Relaxed surfaces of NdScNi (Pnma)

Miller indices refer to the conventional cell with roughly a = 7.0 Å, b = 4.6 Å, c = 8.4 Å. A slab's termination, or an adsorbate's site, needn't be the most stable one. Unless it was free, the lattice is the bulk crystal's, which may come from another functional.

A (112) slab (20 Nd, 20 Ni and 20 Sc atoms), relaxed in r2SCAN+rVV10:
60
Lattice="8.4134 0 0 -2.9898 11.1482 0 0 0 28.4001" pbc="T T F"
Sc -0.48 5.435 8.022
Nd 2.944 2.553 8.133
Ni 0.757 0.394 8.443
Nd 1.875 7.725 8.37
Nd 6.121 0.358 8.494
Ni 6.13 3.483 8.502
Sc 5.535 8.92 8.467
Nd 4.699 5.609 8.946
Sc -0.074 10.401 9.058
Ni 1.65 4.742 9.234
Sc -0.166 2.593 9.408
Ni -1.01 7.701 9.49
Ni 3.411 8.773 10.258
Sc 5.31 2.881 10.796
Ni 3.492 0.842 10.965
Nd -2.565 10.951 11.117
Nd -0.743 5.171 11.241
Sc 2.602 6.178 11.298
Sc 5.396 7.749 11.435
Nd 0.307 8.581 11.695
Nd 2.175 2.987 11.751
Sc 2.584 10.94 11.783
Ni 7.427 1.95 11.905
Ni 4.642 5.204 12.258
Ni 0.703 5.987 13.353
Sc 2.792 0.148 13.532
Ni -2.094 9.208 13.782
Nd 3.233 8.243 13.856
Nd 5.102 2.371 14.022
Sc -0.062 3.351 14.068
Sc 2.774 5.024 14.332
Nd 6.023 6.003 14.378
Nd 7.892 0.131 14.544
Ni 1.816 10.314 14.618
Sc -0.08 8.226 14.868
Ni 2.008 2.388 15.047
Ni 6.483 3.17 16.142
Ni 3.698 6.424 16.495
Nd 0.537 5.387 16.65
Sc 5.552 8.582 16.617
Nd -0.585 10.942 16.705
Sc 5.729 0.625 16.965
Sc 0.11 2.196 17.103
Nd 3.455 3.203 17.159
Nd 2.287 8.571 17.283
Ni -0.781 7.533 17.435
Sc 5.815 5.493 17.604
Ni 4.725 10.75 18.142
Ni 3.722 0.673 18.91
Sc 2.878 5.781 18.992
Ni 1.061 3.632 19.166
Sc -0.204 9.122 19.342
Nd 6.426 2.765 19.454
Ni 4.995 4.891 19.898
Nd 5.004 8.016 19.906
Sc 2.6 10.602 19.934
Nd 0.837 0.65 20.03
Ni 1.955 7.98 19.957
Nd -0.232 5.821 20.267
Sc 3.192 2.939 20.378
